Relaxed crystal structures

Sc2Zr4N3 (P42/mnm), relaxed in r2SCAN:
{"group": "P4_2/mnm", "cell": {"a": 5.382, "c": 9.909}, "sites": [["Sc", "4f", 0.2987, 0.2987, 0], ["Zr", "8j", 0.2968, 0.2968, 0.3352], ["N", "4e", 0, 0, 0.3337], ["N", "2a", 0, 0, 0]]}
